Relaxed crystal structures

Cd2ZrF8·6H2O (C2/c), relaxed in r2SCAN+rVV10:
{"group": "C2/c", "cell": {"a": 11.387, "b": 8.151, "c": 12.602, "beta": 111.48}, "sites": [["Cd", "8f", 0.1766, 0.119, 0.213], ["Zr", "4e", 0, 0.7644, 0.25], ["O", "8f", 0.0316, 0.3095, 0.1004], ["O", "8f", 0.1886, 0.2279, 0.3759], ["O", "8f", 0.2019, 0.0232, 0.0545], ["H", "8f", 0.0468, 0.3178, 0.0285], ["H", "8f", 0.0557, 0.4157, 0.1398], ["H", "8f", 0.1099, 0.2459, 0.3894], ["H", "8f", 0.1325, 0.0307, 0.98], ["H", "8f", 0.2253, 0.4169, 0.9507], ["H", "8f", 0.2366, 0.3301, 0.4014], ["F", "8f", 0.0093, 0.0311, 0.8567], ["F", "8f", 0.0905, 0.319, 0.9182], ["F", "8f", 0.1096, 0.4318, 0.7275], ["F", "8f", 0.1876, 0.1479, 0.7868]]}

Zr7O9F10 (Pbam), relaxed in r2SCAN+rVV10:
{"group": "Pbam", "cell": {"a": 6.506, "b": 26.741, "c": 4.119}, "sites": [["Zr", "2a", 0, 0, 0], ["Zr", "4g", 0.9661, 0.1509, 0], ["Zr", "4g", 0.0111, 0.2861, 0], ["Zr", "4g", 0.0229, 0.4364, 0], ["O", "2b", 0, 0, 0.5], ["F", "4h", 0.9598, 0.1393, 0.5], ["F", "4h", 0.0316, 0.2772, 0.5], ["F", "4h", 0.0334, 0.4332, 0.5], ["O", "4g", 0.3194, 0.0042, 0], ["F", "4g", 0.2253, 0.0944, 0], ["O", "4g", 0.2189, 0.1906, 0], ["O", "4g", 0.3381, 0.2818, 0], ["O", "4g", 0.1111, 0.3597, 0], ["F", "4g", 0.3659, 0.4266, 0]]}

ZrO2 (P21/c), relaxed in r2SCAN+rVV10:
{"group": "P2_1/c", "cell": {"a": 5.128, "b": 5.233, "c": 5.29, "beta": 99.14}, "sites": [["Zr", "4e", 0.2766, 0.0413, 0.2098], ["O", "4e", 0.0741, 0.343, 0.3359], ["O", "4e", 0.4479, 0.7584, 0.4804]]}

ZrOF2·2H2O (Pnnm), relaxed in r2SCAN+rVV10:
{"group": "Pnnm", "cell": {"a": 7.367, "b": 6.889, "c": 4.006}, "sites": [["Zr", "2a", 0, 0, 0], ["O", "2b", 0, 0, 0.5], ["O", "4g", 0.2919, 0.0477, 0], ["F", "4g", 0.955, 0.2965, 0], ["H", "8h", 0.356, 0.0994, 0.1975]]}

ZrOF2·3H2O (Cmcm), relaxed in r2SCAN+rVV10:
{"group": "Cmcm", "cell": {"a": 3.954, "b": 13.524, "c": 8.985}, "sites": [["Zr", "4c", 0, 0.8372, 0.25], ["O", "4c", 0, 0.3154, 0.25], ["O", "4c", 0, 0.003, 0.25], ["O", "8f", 0, 0.7027, 0.1021], ["F", "8f", 0, 0.8916, 0.0264], ["H", "8f", 0, 0.0427, 0.16], ["H", "16h", 0.1984, 0.6727, 0.0556]]}

ZrOF2·6H2O (P2/m), relaxed in r2SCAN+rVV10:
{"group": "P2/m", "cell": {"a": 6.884, "b": 4.028, "c": 7.202, "beta": 90.46}, "sites": [["Zr", "1a", 0, 0, 0], ["O", "1b", 0, 0.5, 0], ["O", "2m", 0.0443, 0, 0.3002], ["F", "2m", 0.7039, 0, 0.0383], ["O", "2n", 0.2446, 0.5, 0.4282], ["O", "2n", 0.5751, 0.5, 0.2381], ["H", "4o", 0.1112, 0.1961, 0.3566], ["H", "4o", 0.6093, 0.3079, 0.1611], ["H", "2n", 0.2935, 0.5, 0.5578], ["H", "2n", 0.3617, 0.5, 0.3486]]}

ZrOF2·6H2O (P2/m), relaxed in r2SCAN:
{"group": "P2/m", "cell": {"a": 7.116, "b": 4.036, "c": 7.331, "beta": 89.99}, "sites": [["Zr", "1a", 0, 0, 0], ["O", "1b", 0, 0.5, 0], ["O", "2m", 0.0584, 0, 0.2931], ["F", "2m", 0.7156, 0, 0.0537], ["O", "2n", 0.2537, 0.5, 0.4187], ["O", "2n", 0.5859, 0.5, 0.2472], ["H", "4o", 0.1236, 0.1955, 0.3468], ["H", "4o", 0.6227, 0.3088, 0.1728], ["H", "2n", 0.2957, 0.5, 0.5472], ["H", "2n", 0.3705, 0.5, 0.3451]]}

CdZrO3 (Pnma), relaxed in r2SCAN+rVV10:
{"group": "Pnma", "cell": {"a": 5.68, "b": 8.008, "c": 5.508}, "sites": [["Cd", "4c", 0.0471, 0.25, 0.99], ["Zr", "4b", 0, 0, 0.5], ["O", "4c", 0.4471, 0.25, 0.1127], ["O", "8d", 0.309, 0.0604, 0.6869]]}

ZrO(OH)2·6H2O (P2/m), relaxed in r2SCAN+rVV10:
{"group": "P2/m", "cell": {"a": 7.052, "b": 4.033, "c": 7.299, "beta": 89.72}, "sites": [["Zr", "1a", 0, 0, 0], ["O", "1b", 0, 0.5, 0], ["O", "2m", 0.0535, 0, 0.2946], ["O", "2m", 0.7001, 0, 0.0493], ["O", "2n", 0.2514, 0.5, 0.417], ["O", "2n", 0.5924, 0.5, 0.2537], ["H", "4o", 0.119, 0.1967, 0.3487], ["H", "4o", 0.6331, 0.3064, 0.1774], ["H", "2n", 0.2936, 0.5, 0.5472], ["H", "2n", 0.3715, 0.5, 0.3451], ["H", "2m", 0.6227, 0, 0.9409]]}

ZrO(OH)2·6H2O (Pm), no spin, relaxed in r2SCAN+rVV10:
{"group": "Pm", "cell": {"a": 7.056, "b": 4.022, "c": 7.309, "beta": 89.7}, "sites": [["Zr", "1a", 0, 0, 0], ["O", "1b", 0.0039, 0.5, 0.0175], ["O", "1a", 0.0552, 0, 0.2934], ["O", "1a", 0.9503, 0, 0.704], ["O", "1a", 0.6997, 0, 0.0373], ["O", "1a", 0.2985, 0, 0.9402], ["O", "1b", 0.2552, 0.5, 0.4129], ["O", "1b", 0.7523, 0.5, 0.5783], ["O", "1b", 0.5951, 0.5, 0.2473], ["O", "1b", 0.4111, 0.5, 0.7401], ["H", "2c", 0.1211, 0.1977, 0.3461], ["H", "2c", 0.885, 0.1962, 0.6488], ["H", "2c", 0.6342, 0.3068, 0.1702], ["H", "2c", 0.3684, 0.3054, 0.8152], ["H", "1b", 0.2989, 0.5, 0.5425], ["H", "1b", 0.712, 0.5, 0.4479], ["H", "1b", 0.374, 0.5, 0.3396], ["H", "1b", 0.6314, 0.5, 0.6488], ["H", "1a", 0.6213, 0, 0.9299], ["H", "1a", 0.3751, 0, 0.0491]]}

CdZrF6 (R-3), relaxed in r2SCAN+rVV10:
{"group": "R-3", "cell": {"a": 5.216, "c": 15.226}, "sites": [["Zr", "3a", 0, 0, 0], ["Cd", "3b", 0, 0, 0.5], ["F", "18f", 0.3068, 0.3173, 0.0779]]}

Zr(OH)2F2·5H2O (P2/c), relaxed in r2SCAN+rVV10:
{"group": "P2/c", "cell": {"a": 8.734, "b": 5.957, "c": 6.911, "beta": 85.94}, "sites": [["Zr", "2e", 0, 0.0976, 0.25], ["O", "4g", 0.0087, 0.188, 0.5525], ["F", "4g", 0.1426, 0.3875, 0.2216], ["O", "4g", 0.2478, 0.9923, 0.2405], ["O", "4g", 0.3345, 0.6143, 0.4124], ["O", "2f", 0.5, 0.2547, 0.25], ["H", "4g", 0.041, 0.3346, 0.5938], ["H", "4g", 0.2799, 0.8522, 0.3038], ["H", "4g", 0.3344, 0.0972, 0.2442], ["H", "4g", 0.2719, 0.6279, 0.5352], ["H", "4g", 0.2673, 0.5202, 0.3378], ["H", "4g", 0.5202, 0.3569, 0.141]]}

Zr(OH)2F2·5H2O (P-1), relaxed in r2SCAN+rVV10:
{"group": "P-1", "cell": {"a": 8.724, "b": 6.052, "c": 6.875, "alpha": 90.32, "beta": 85.75, "gamma": 92.82}, "sites": [["Zr", "2i", 0.0077, 0.0993, 0.2498], ["O", "2i", 0.012, 0.185, 0.5539], ["O", "2i", 0.9938, 0.1856, 0.9479], ["F", "2i", 0.1616, 0.3804, 0.2211], ["F", "2i", 0.8755, 0.3903, 0.2801], ["O", "2i", 0.25, 0.9955, 0.2353], ["O", "2i", 0.7545, 0.9975, 0.2604], ["O", "2i", 0.3331, 0.6448, 0.4236], ["O", "2i", 0.6723, 0.6053, 0.1101], ["O", "2i", 0.504, 0.2552, 0.2609], ["H", "2i", 0.0387, 0.3334, 0.5974], ["H", "2i", 0.9589, 0.3265, 0.9089], ["H", "2i", 0.2789, 0.8597, 0.3014], ["H", "2i", 0.7223, 0.8517, 0.2061], ["H", "2i", 0.3364, 0.1048, 0.2457], ["H", "2i", 0.6707, 0.096, 0.2416], ["H", "2i", 0.2502, 0.6436, 0.5285], ["H", "2i", 0.7197, 0.6209, 0.9764], ["H", "2i", 0.2973, 0.524, 0.3408], ["H", "2i", 0.7512, 0.5251, 0.1723], ["H", "2i", 0.5388, 0.3836, 0.1795], ["H", "2i", 0.5218, 0.3055, 0.3931]]}
